Relaxed point defects in La4Ti3O12 (R-3)

Each is one defect in a periodic cell, named by the atoms that it adds and removes. Nearby atoms may have rearranged, and its site needn't be the most stable one. Unless it was free, the lattice is the bulk crystal's, which may come from another functional.

La in place of one O atom (La17O47Ti12, charge +5), loosely relaxed in r2SCAN:
76
Lattice="-5.5623 -3.2114 8.7376 0 6.4228 8.7376 -5.5623 3.2114 -8.7376" pbc="T T T"
La -5.547 3.186 -5.058
Ti -5.556 6.528 -4.111
O -4.378 2.084 -3.166
O -5.128 4.814 -3.215
O -7.119 2.881 -3.008
Ti -2.76 1.54 -2.379
Ti -8.39 1.688 -2.334
La -5.848 5.84 -1.302
O -9.769 0.531 -1.189
O -4.128 0.577 -1.092
La -5.419 2.754 -1.124
O -2.988 3.224 -1.11
O -6.899 0.901 -1.011
O -1.372 1.002 -0.929
O -8.798 3.051 -0.882
O -5.915 7.991 -0.828
Ti -0.038 -0.007 0.025
Ti -2.804 4.845 0.028
O -7.023 3.768 0.801
O -4.527 4.407 0.765
O -5.281 1.544 1.109
La -2.814 1.523 1.216
La -8.303 1.559 1.191
O -1.402 -0.485 1.362
La -5.511 6.682 1.614
Ti -5.591 3.296 2.266
O -6.91 2.303 3.105
O -3.969 2.803 3.06
O -3.264 0.057 3.202
O -5.855 4.895 3.192
O -8.588 0.112 3.314
O -1.151 2.11 3.283
O -9.698 2.813 3.325
O -4.063 7.074 3.398
O -6.851 7.479 3.372
La -5.724 0.095 3.485
La -8.285 4.838 3.601
La -2.875 4.91 3.61
La -3.066 1.582 5.095
La -8.27 1.583 5.328
La -5.638 6.367 5.332
O -4.319 -0.918 5.485
O -7.04 -0.634 5.535
O -5.481 1.603 5.458
O -9.997 4.407 5.548
O -7.179 3.807 5.609
O -4.344 4.313 5.57
O -2.371 6.301 5.605
O -8.079 6.44 5.56
O -1.6 3.463 5.657
Ti -5.637 3.203 6.412
O -3.744 2.463 7.42
La -5.653 -0.037 7.461
O -9.179 2.719 7.473
La -2.903 4.835 7.546
La -8.377 4.943 7.526
O -5.796 4.747 7.741
O -6.602 2.164 7.842
Ti -5.567 6.315 8.808
Ti -2.989 1.509 8.851
O -2.243 3.155 9.507
O -5.2 -1.49 9.745
O -4.194 5.322 9.763
O -7.162 0.501 9.864
O -9.752 5.515 9.888
O -7.013 5.806 9.94
O -4.383 1.225 9.971
O -8.168 3.118 10.005
La -5.711 3.301 10.036
Ti -5.653 -0.065 10.791
Ti -8.35 4.896 11.228
Ti -2.825 4.879 11.179
O -4.014 3.615 11.85
O -6.75 4.29 12.005
O -6.045 1.519 12.132
La -5.506 3.386 13.959

La in place of one O atom (La17O47Ti12, charge +2, atomic moments summing to 0.6 μB), loosely relaxed in r2SCAN:
76
Lattice="-5.5623 -3.2114 8.7376 0 6.4228 8.7376 -5.5623 3.2114 -8.7376" pbc="T T T"
La -5.577 3.111 -5.093
O -5.17 4.723 -3.235
O -4.414 2.082 -3.115
O -7.115 2.713 -3.143
Ti -8.406 1.627 -2.333
Ti -2.768 1.612 -2.305
La -5.728 6.247 -1.551
O -9.692 0.542 -1.149
La -5.558 2.949 -1.15
O -3.113 3.309 -1.143
O -4.109 0.606 -1.021
O -6.864 0.931 -1.023
O -8.653 3.088 -0.977
O -1.39 1.226 -0.866
Ti -0.02 0.036 0.064
Ti -2.812 4.798 0.058
O -4.539 4.366 0.836
O -5.307 1.592 1.126
O -7.139 3.783 1.127
La -2.797 1.544 1.262
La -8.312 1.609 1.267
La -5.506 6.484 1.614
Ti -5.584 3.21 2.377
O -3.941 2.75 3.139
O -3.227 -0.014 3.24
O -8.714 0.07 3.231
O -6.823 2.142 3.232
O -1.185 1.987 3.259
O -9.539 2.792 3.274
O -5.792 4.837 3.288
O -6.871 7.377 3.309
O -4.097 7.075 3.391
La -5.667 0.009 3.576
La -8.277 4.827 3.649
La -2.882 4.871 3.661
Ti -0.04 3.191 4.431
La -2.965 1.514 5.213
La -8.317 1.587 5.341
La -5.614 6.42 5.369
O -4.368 -1.02 5.51
O -5.375 1.569 5.51
O -1.725 3.542 5.488
O -9.974 4.384 5.485
O -7.089 -0.537 5.561
O -7.164 3.75 5.621
O -4.383 4.381 5.593
O -8.034 6.381 5.578
O -2.425 6.382 5.633
Ti -5.599 3.171 6.429
O -3.813 2.554 7.444
O -9.096 2.748 7.492
La -2.976 4.87 7.547
O -0.564 5.196 7.524
La -5.581 -0.011 7.577
La -8.274 4.946 7.557
O -5.796 4.79 7.745
O -6.576 2.172 7.867
Ti -2.845 1.57 8.781
Ti -5.569 6.388 8.822
O -2.15 3.258 9.395
O -9.833 5.306 9.728
O -5.147 -1.57 9.789
O -7.206 0.465 9.83
O -4.385 1.2 9.791
O -4.245 5.324 9.802
O -7.063 5.821 9.919
O -8.156 3.103 10.04
La -5.696 3.259 10.037
O -1.427 5.919 10.042
Ti -5.591 0.011 10.861
Ti -2.819 4.84 11.139
Ti -8.356 4.843 11.196
O -3.999 3.574 11.82
O -6.054 1.599 12.042
O -6.782 4.308 12.033
La -5.557 3.251 14.066

La in place of one O atom (La17O47Ti12, charge +4, atomic moments summing to 0.9 μB), loosely relaxed in r2SCAN:
76
Lattice="-5.5623 -3.2114 8.7376 0 6.4228 8.7376 -5.5623 3.2114 -8.7376" pbc="T T T"
La -5.639 3.12 -5.072
O -5.1 4.814 -3.396
O -4.434 2.087 -3.146
O -7.134 2.872 -2.985
Ti -2.804 1.601 -2.348
Ti -8.405 1.695 -2.295
La -5.792 5.987 -1.58
O -3.059 3.252 -1.151
O -4.174 0.618 -1.073
La -5.479 2.808 -1.087
O -6.929 0.916 -0.922
O -1.423 1.006 -0.931
O -6.053 8.039 -0.881
O -8.779 2.973 -0.806
Ti -2.854 4.837 0.021
Ti -0.028 0.005 0.064
Ti -8.448 4.665 0.199
O -4.607 4.45 0.703
O -5.264 1.59 1.117
O -7.095 3.728 1.055
O -1.69 3.684 1.06
La -2.794 1.508 1.247
La -8.316 1.531 1.285
La -5.599 6.603 1.576
Ti -5.587 3.223 2.375
O -3.906 2.842 3.063
O -9.53 2.938 3.116
O -3.222 0.056 3.234
O -6.77 2.111 3.236
O -1.138 2.074 3.199
O -5.812 4.862 3.25
O -8.735 0.094 3.286
O -4.161 7.081 3.355
O -6.904 7.417 3.411
La -5.639 -0.063 3.581
La -8.29 4.99 3.634
La -2.84 4.951 3.595
La -2.989 1.673 5.077
La -8.296 1.572 5.261
O -1.553 3.674 5.381
La -5.576 6.361 5.363
O -7.08 -0.588 5.537
O -7.19 3.795 5.545
O -9.971 4.416 5.456
O -4.36 -0.982 5.55
O -5.309 1.583 5.611
O -2.509 6.337 5.624
O -7.978 6.433 5.635
O -4.282 4.193 5.688
Ti -5.733 3.217 6.403
O -2.669 2.382 7.39
O -9.104 2.715 7.399
La -5.651 -0.049 7.523
La -8.363 4.944 7.537
O -9.817 6.871 7.499
La -2.91 4.9 7.564
O -5.797 4.776 7.735
O -6.569 2.215 7.843
Ti -5.584 6.358 8.844
O -4.595 1.278 9.578
O -5.197 -1.543 9.715
O -9.761 5.436 9.794
O -4.204 5.354 9.78
O -2.489 3.099 9.933
O -8.203 3.122 9.99
O -6.988 5.795 10.017
La -5.747 3.33 10.069
O -1.397 5.877 10.11
Ti -5.626 0.022 10.719
Ti -2.858 4.826 11.199
Ti -8.406 4.874 11.224
O -6 1.616 11.937
O -4.15 3.774 12.013
O -6.884 4.23 12.073
Ti -5.524 0.079 13.105
La -5.592 3.278 14.079

La in place of one Ti atom (La17O48Ti11, charge -1), loosely relaxed in r2SCAN:
76
Lattice="-5.5623 -3.2114 8.7376 0 6.4228 8.7376 -5.5623 3.2114 -8.7376" pbc="T T T"
Ti -5.562 3.212 -8.73
La -5.561 3.213 -5.152
O -4.372 2.131 -3.174
O -7.088 2.714 -3.175
O -5.223 4.781 -3.167
Ti -8.336 1.615 -2.349
Ti -2.795 1.611 -2.348
Ti -5.559 6.41 -2.347
La -5.566 3.212 -1.155
O -9.579 0.454 -1.122
O -4.012 0.535 -1.082
O -1.17 1.123 -1.116
O -8.66 3.219 -1.099
O -4.023 5.905 -1.072
O -5.946 8.081 -1.136
O -6.823 1.11 -1.009
O -3.115 3.188 -1.021
O -6.762 5.359 -1.015
Ti -5.534 0.027 0.03
Ti -8.332 4.777 0.03
Ti -2.824 4.827 0.031
O -5.179 1.494 1.137
O -7.227 3.73 1.124
O -4.268 4.395 1.14
La -8.295 1.53 1.239
La -2.74 1.685 1.235
La -5.65 6.418 1.234
La -5.56 3.206 3.029
O -8.86 -0.114 3.171
O -3.208 0.092 3.158
O -1.034 2.02 3.178
O -9.441 2.731 3.162
O -4.039 6.808 3.16
O -6.792 7.728 3.174
O -7.016 1.528 3.254
O -3.375 2.793 3.253
O -6.297 5.312 3.251
La -5.598 -0.254 3.532
La -2.543 4.916 3.532
La -8.553 4.974 3.532
La -8.336 1.573 5.185
La -2.749 1.632 5.187
La -5.594 6.433 5.187
O -5.154 1.638 5.335
O -7.121 3.647 5.326
O -4.404 4.342 5.322
O -7.112 -0.487 5.539
O -1.581 3.72 5.536
O -7.991 6.403 5.539
O -4.399 -1.105 5.591
O -9.875 4.352 5.594
O -2.411 6.378 5.597
Ti -5.561 3.212 6.331
La -5.547 0.036 7.532
O -6.802 2.131 7.536
O -4.008 2.693 7.545
La -8.323 4.787 7.534
O -5.885 4.834 7.527
La -2.819 4.815 7.532
O -4.388 1.096 9.709
O -7.968 3.246 9.717
O -9.906 5.279 9.739
O -4.324 5.272 9.708
O -1.596 5.93 9.738
O -5.186 -1.598 9.752
O -7.06 0.603 9.825
O -2.558 3.206 9.839
O -7.068 5.811 9.827
La -5.56 3.206 9.904
Ti -5.475 -0.021 11.078
Ti -8.402 4.749 11.076
Ti -2.806 4.901 11.076
O -5.716 1.631 11.959
O -4.116 3.87 11.964
O -6.852 4.139 11.965
La -5.563 3.207 14.159

Ti in place of one O atom (La16O47Ti13, charge +2), loosely relaxed in r2SCAN:
76
Lattice="-5.5623 -3.2114 8.7376 0 6.4228 8.7376 -5.5623 3.2114 -8.7376" pbc="T T T"
La -5.558 3.066 -5.15
Ti -5.596 6.366 -4.256
O -4.383 2.053 -3.157
O -7.101 2.72 -3.126
O -5.13 4.788 -3.118
Ti -2.788 1.549 -2.323
Ti -8.343 1.604 -2.294
Ti -5.59 6.379 -1.917
O -9.712 0.464 -1.142
La -5.525 3.08 -1.145
O -3.09 3.258 -1.129
O -4.073 0.536 -1.042
O -6.86 0.989 -0.987
O -1.321 1.055 -0.93
O -8.613 3.108 -0.883
O -3.973 5.972 -0.927
O -6.025 7.971 -0.905
O -6.698 5.18 -0.821
Ti -2.805 4.776 0.071
Ti -5.588 9.598 0.075
O -4.37 4.204 1.091
O -5.283 1.54 1.153
La -8.303 1.546 1.256
La -2.819 1.521 1.282
La -5.579 6.396 1.323
Ti -5.53 3.181 2.453
O -3.241 0.001 3.24
O -6.864 2.097 3.187
O -5.947 4.818 3.219
O -8.696 0.008 3.275
O -1.176 1.98 3.318
O -9.562 2.728 3.344
O -3.898 2.684 3.25
O -4.093 6.934 3.303
O -6.819 7.435 3.325
La -5.641 -0.038 3.516
La -8.324 4.833 3.564
La -2.855 4.865 3.599
La -2.942 1.494 5.216
La -8.273 1.521 5.283
La -5.617 6.389 5.315
O -5.363 1.558 5.531
O -4.333 -0.988 5.596
O -7.056 -0.608 5.577
O -1.639 3.523 5.636
O -7.232 3.703 5.592
O -4.375 4.322 5.579
O -10.026 4.355 5.617
O -2.397 6.313 5.623
O -8.021 6.378 5.599
Ti -5.635 3.187 6.407
La -5.582 -0.029 7.55
O -4.024 2.581 7.647
La -2.9 4.8 7.568
La -8.33 4.858 7.586
O -5.876 4.786 7.702
O -6.788 2.139 7.761
Ti -2.8 1.613 8.778
Ti -5.568 6.379 8.811
O -5.177 -1.634 9.832
O -7.125 0.424 9.812
O -9.825 5.314 9.818
O -4.279 5.291 9.801
O -4.32 1.09 9.916
O -2.474 3.178 9.886
O -7.063 5.808 9.917
O -8.04 3.073 10.015
La -5.613 3.225 10.012
O -1.47 5.907 10.039
Ti -5.56 -0.039 10.859
Ti -8.372 4.786 11.181
Ti -2.807 4.776 11.189
O -4.085 3.669 12
O -6.775 4.262 12.021
O -6.011 1.538 12.064
La -5.541 3.316 14.03

Ti in place of one O atom (La16O47Ti13, charge +4), loosely relaxed in r2SCAN:
76
Lattice="-5.5623 -3.2114 8.7376 0 6.4228 8.7376 -5.5623 3.2114 -8.7376" pbc="T T T"
La -5.595 3.081 -5.159
Ti -5.591 6.356 -4.228
O -4.379 2.04 -3.171
O -7.092 2.701 -3.113
O -5.13 4.778 -3.104
Ti -8.33 1.598 -2.256
Ti -2.784 1.553 -2.333
Ti -5.597 6.36 -1.89
La -5.49 3.067 -1.204
O -9.692 0.47 -1.104
O -6.831 0.895 -1.053
O -3.04 3.271 -1.148
O -4.05 0.566 -1.028
O -1.31 1.048 -0.925
O -3.984 5.966 -0.894
O -6.027 7.963 -0.878
O -8.456 3.07 -0.708
O -6.666 5.145 -0.71
Ti -2.794 4.79 0.07
Ti -5.591 9.595 0.08
O -5.34 1.68 1.045
O -4.353 4.174 1.098
La -2.795 1.527 1.241
La -8.334 1.421 1.279
La -5.576 6.416 1.314
Ti -5.442 3.091 2.433
O -6.212 4.712 2.903
O -6.846 2.024 3.106
O -8.718 -0.022 3.294
O -3.212 0.027 3.251
O -1.186 2.019 3.317
O -3.924 2.682 3.301
O -4.123 6.874 3.309
O -6.844 7.394 3.316
O -9.558 2.726 3.353
La -5.629 -0.099 3.534
La -8.425 4.907 3.634
La -2.786 4.877 3.615
La -8.256 1.503 5.237
La -2.94 1.474 5.21
La -5.641 6.405 5.294
O -5.422 1.574 5.507
O -4.419 4.36 5.516
O -7.025 -0.643 5.569
O -7.228 3.751 5.559
O -2.379 6.305 5.638
O -8.091 6.392 5.59
O -4.297 -0.909 5.683
O -1.637 3.514 5.667
O -10.035 4.342 5.661
Ti -5.663 3.202 6.353
O -3.913 2.521 7.487
La -2.908 4.836 7.538
La -5.628 -0.015 7.565
La -8.322 4.841 7.591
O -5.8 4.752 7.737
O -6.765 2.185 7.776
Ti -2.894 1.685 8.707
Ti -5.563 6.365 8.783
O -5.181 -1.626 9.847
O -7.1 0.443 9.82
O -2.56 3.214 9.832
O -9.791 5.351 9.835
O -4.278 5.39 9.846
O -4.291 1.126 9.899
O -7.032 5.785 9.941
O -8.047 3.073 10.026
La -5.635 3.267 10.048
O -1.446 5.919 10.066
Ti -5.544 -0.038 10.882
Ti -8.396 4.745 11.214
Ti -2.814 4.808 11.187
O -4.131 3.77 12.025
O -6.814 4.211 12.049
O -5.94 1.547 12.093
La -5.53 3.335 14.092

Ti in place of one O atom (La16O47Ti13, charge +6), loosely relaxed in r2SCAN:
76
Lattice="-5.5623 -3.2114 8.7376 0 6.4228 8.7376 -5.5623 3.2114 -8.7376" pbc="T T T"
La -5.592 3.08 -5.15
Ti -5.586 6.384 -4.226
O -4.371 2.089 -3.178
O -7.08 2.701 -3.098
O -5.152 4.875 -3.071
Ti -2.787 1.546 -2.353
Ti -8.331 1.593 -2.276
Ti -5.623 6.324 -1.708
La -5.483 3.02 -1.187
O -3.023 3.29 -1.163
O -9.73 0.472 -1.141
O -4.085 0.598 -1.053
O -6.871 0.865 -1.038
O -1.328 1.019 -0.92
O -3.998 5.988 -0.878
O -6.043 7.922 -0.847
O -8.439 3.088 -0.693
O -6.624 5.14 -0.648
Ti -2.802 4.789 0.067
Ti -5.594 9.593 0.069
O -5.373 1.66 1.06
O -4.354 4.16 1.089
La -2.829 1.486 1.229
La -8.283 1.401 1.253
O -1.394 -0.496 1.352
La -5.566 6.436 1.411
Ti -5.44 3.106 2.444
O -6.124 4.74 3.004
O -6.895 2.093 3.097
O -3.188 0.032 3.241
O -8.694 -0.004 3.281
O -1.117 2.088 3.304
O -3.921 2.657 3.288
O -4.122 6.917 3.334
O -6.85 7.396 3.337
O -9.655 2.751 3.352
La -5.634 -0.079 3.521
La -8.387 4.898 3.617
La -2.818 4.888 3.602
La -8.262 1.504 5.226
La -2.955 1.463 5.199
La -5.634 6.399 5.292
O -7.019 -0.66 5.549
O -5.454 1.575 5.492
O -4.394 4.331 5.524
O -7.241 3.759 5.571
O -2.396 6.295 5.634
O -8.114 6.383 5.578
O -4.278 -0.885 5.651
O -1.552 3.465 5.706
O -10.096 4.298 5.672
Ti -5.675 3.205 6.346
La -5.642 -0.017 7.47
O -3.9 2.497 7.478
La -2.944 4.846 7.533
La -8.315 4.863 7.584
O -5.777 4.746 7.733
O -6.772 2.189 7.789
Ti -2.902 1.673 8.707
Ti -5.561 6.357 8.777
O -5.156 -1.585 9.797
O -7.092 0.419 9.802
O -9.774 5.377 9.819
O -4.228 5.404 9.815
O -4.315 1.14 9.915
O -2.545 3.166 9.859
O -7.003 5.744 9.947
La -5.655 3.298 10.032
O -8.071 3.04 10.05
Ti -5.547 -0.045 10.705
Ti -8.383 4.757 11.22
Ti -2.818 4.8 11.196
O -4.135 3.763 12.01
O -6.81 4.192 12.049
O -5.958 1.473 12.1
La -5.528 3.344 14.064

Ti in place of one O atom (La16O47Ti13, charge +3, atomic moments summing to 0.5 μB), loosely relaxed in r2SCAN:
76
Lattice="-5.5623 -3.2114 8.7376 0 6.4228 8.7376 -5.5623 3.2114 -8.7376" pbc="T T T"
La -5.565 3.071 -5.154
Ti -5.597 6.365 -4.251
O -4.378 2.058 -3.164
O -7.099 2.713 -3.122
O -5.134 4.785 -3.116
Ti -8.338 1.6 -2.285
Ti -2.784 1.554 -2.33
Ti -5.594 6.371 -1.909
La -5.508 3.071 -1.179
O -9.707 0.465 -1.131
O -3.072 3.267 -1.141
O -4.07 0.55 -1.039
O -6.855 0.97 -0.994
O -1.32 1.05 -0.931
O -3.98 5.963 -0.917
O -6.019 7.967 -0.9
O -8.585 3.097 -0.842
O -6.698 5.164 -0.799
Ti -2.799 4.78 0.065
Ti -5.588 9.597 0.074
O -5.292 1.567 1.14
O -4.399 4.182 1.07
La -8.315 1.504 1.264
La -2.81 1.512 1.264
La -5.57 6.415 1.323
Ti -5.479 3.157 2.455
O -3.234 0.007 3.241
O -6.862 2.103 3.155
O -5.988 4.801 3.153
O -8.692 0.01 3.276
O -1.183 1.991 3.318
O -9.566 2.733 3.339
O -3.912 2.685 3.277
O -4.099 6.929 3.309
O -6.823 7.431 3.325
La -5.637 -0.05 3.525
La -8.34 4.854 3.592
La -2.831 4.878 3.614
La -2.934 1.484 5.226
La -8.274 1.514 5.27
La -5.62 6.399 5.306
O -5.372 1.565 5.532
O -4.321 -0.971 5.616
O -7.047 -0.613 5.571
O -1.637 3.524 5.643
O -7.23 3.713 5.581
O -10.025 4.345 5.624
O -4.387 4.335 5.563
O -2.395 6.313 5.625
O -8.037 6.376 5.598
Ti -5.644 3.198 6.388
La -5.593 -0.034 7.552
O -3.975 2.579 7.603
La -2.893 4.825 7.559
La -8.33 4.854 7.59
O -5.859 4.78 7.707
O -6.78 2.153 7.774
Ti -2.852 1.642 8.747
Ti -5.567 6.374 8.802
O -5.181 -1.637 9.84
O -7.135 0.423 9.819
O -9.816 5.329 9.827
O -4.276 5.306 9.807
O -4.329 1.098 9.892
O -2.486 3.146 9.903
O -7.059 5.796 9.919
O -8.056 3.063 10.025
La -5.628 3.24 10.031
O -1.47 5.896 10.034
Ti -5.563 -0.04 10.864
Ti -8.376 4.78 11.193
Ti -2.811 4.781 11.194
O -4.095 3.689 12.011
O -6.784 4.25 12.028
O -5.995 1.54 12.068
La -5.532 3.321 14.046

Ti in place of one O atom (La16O47Ti13, charge +5, atomic moments summing to 0.9 μB), loosely relaxed in r2SCAN:
76
Lattice="-5.5623 -3.2114 8.7376 0 6.4228 8.7376 -5.5623 3.2114 -8.7376" pbc="T T T"
La -5.59 3.083 -5.153
Ti -5.596 6.363 -4.221
O -4.374 2.065 -3.176
O -7.086 2.7 -3.106
O -5.141 4.819 -3.088
Ti -2.787 1.55 -2.344
Ti -8.328 1.594 -2.268
Ti -5.604 6.352 -1.808
La -5.49 3.047 -1.2
O -3.034 3.286 -1.158
O -9.714 0.475 -1.125
O -4.07 0.584 -1.043
O -6.854 0.876 -1.042
O -1.324 1.031 -0.919
O -3.988 5.981 -0.885
O -6.034 7.944 -0.859
O -8.434 3.079 -0.693
O -6.642 5.152 -0.687
Ti -2.8 4.792 0.065
Ti -5.594 9.596 0.073
O -5.355 1.662 1.059
O -4.363 4.166 1.088
La -2.812 1.501 1.237
La -8.314 1.408 1.265
La -5.575 6.429 1.363
Ti -5.439 3.107 2.44
O -6.145 4.738 2.981
O -6.879 2.077 3.096
O -3.21 0.027 3.244
O -8.697 -0.013 3.29
O -1.156 2.046 3.313
O -3.923 2.67 3.294
O -4.121 6.9 3.32
O -6.845 7.401 3.329
O -9.611 2.736 3.351
La -5.641 -0.084 3.532
La -8.403 4.893 3.622
La -2.797 4.882 3.607
La -8.265 1.505 5.237
La -2.948 1.466 5.204
La -5.638 6.404 5.287
O -5.441 1.576 5.498
O -4.407 4.345 5.522
O -7.021 -0.652 5.56
O -7.236 3.754 5.57
O -2.39 6.301 5.634
O -8.103 6.388 5.581
O -4.285 -0.893 5.668
O -1.605 3.493 5.685
O -10.063 4.323 5.664
Ti -5.669 3.204 6.352
La -5.639 -0.019 7.51
O -3.902 2.507 7.483
La -2.924 4.842 7.53
La -8.317 4.858 7.587
O -5.788 4.746 7.737
O -6.764 2.184 7.789
Ti -2.891 1.678 8.705
Ti -5.559 6.361 8.78
O -5.173 -1.601 9.82
O -7.101 0.424 9.811
O -9.777 5.368 9.825
O -4.242 5.389 9.821
O -4.314 1.127 9.894
O -2.548 3.17 9.862
O -7.013 5.762 9.946
O -8.059 3.05 10.043
La -5.645 3.283 10.04
O -1.414 5.922 10.084
Ti -5.55 -0.038 10.788
Ti -8.387 4.752 11.217
Ti -2.817 4.803 11.196
O -4.131 3.76 12.018
O -6.809 4.204 12.049
O -5.951 1.505 12.09
La -5.528 3.339 14.072

Ti in place of one La atom (La15O48Ti13, charge +1), loosely relaxed in r2SCAN:
76
Lattice="-5.5623 -3.2114 8.7376 0 6.4228 8.7376 -5.5623 3.2114 -8.7376" pbc="T T T"
Ti -5.556 3.218 -4.708
O -4.451 2.15 -3.22
O -7.039 2.77 -3.216
O -5.201 4.7 -3.221
Ti -8.324 1.589 -2.409
Ti -2.776 1.632 -2.411
Ti -5.591 6.414 -2.408
O -9.616 0.508 -1.236
O -1.238 1.071 -1.203
O -5.887 8.051 -1.231
O -4.104 0.524 -1.133
La -5.566 3.204 -1.126
O -8.634 3.282 -1.128
O -3.974 5.839 -1.119
O -6.876 1.074 -1.017
O -3.073 3.172 -1.036
O -6.765 5.395 -1.025
Ti -5.574 -0.004 0.019
Ti -8.336 4.827 0.015
Ti -2.78 4.804 0.011
O -5.207 1.627 1.078
O -7.109 3.689 1.076
O -4.361 4.312 1.086
La -8.356 1.614 1.18
La -2.779 1.584 1.169
La -5.549 6.428 1.173
O -7.103 -0.42 1.3
O -1.643 3.681 1.283
O -7.933 6.353 1.297
Ti -5.56 3.208 2.411
O -9.372 -0.03 3.227
O -3.214 0.098 3.157
O -0.853 1.538 3.224
O -6.786 2.003 3.205
O -9.43 2.734 3.161
O -3.904 2.748 3.205
O -5.993 4.871 3.201
O -4.044 6.798 3.16
O -6.474 8.114 3.231
La -5.574 -0.069 3.47
La -2.726 4.839 3.467
La -8.39 4.858 3.463
La -2.807 1.547 5.177
La -8.373 1.654 5.179
La -5.509 6.432 5.173
O -7.185 -0.435 5.434
O -1.599 3.618 5.432
O -7.907 6.437 5.434
O -4.353 -1.065 5.506
O -9.873 4.291 5.503
O -2.463 6.399 5.508
O -5.167 1.593 5.595
O -7.162 3.68 5.591
O -4.358 4.362 5.59
Ti -5.563 3.212 6.41
La -5.541 -0.026 7.507
La -8.378 4.81 7.5
La -2.774 4.855 7.504
O -6.741 2.078 7.78
O -3.99 2.764 7.782
O -5.961 4.798 7.778
O -5.236 -1.53 9.608
O -9.825 5.299 9.606
O -1.622 5.843 9.614
O -4.341 1.045 9.82
O -8.046 3.237 9.822
O -4.304 5.355 9.814
La -5.557 3.211 9.956
Ti -5.496 -0.104 11.113
Ti -8.463 4.802 11.113
Ti -2.708 4.924 11.123
O -5.847 1.542 11.96
O -3.984 3.803 11.958
O -6.867 4.279 11.964
La -5.558 3.209 13.991
Ti -5.56 3.209 17.452
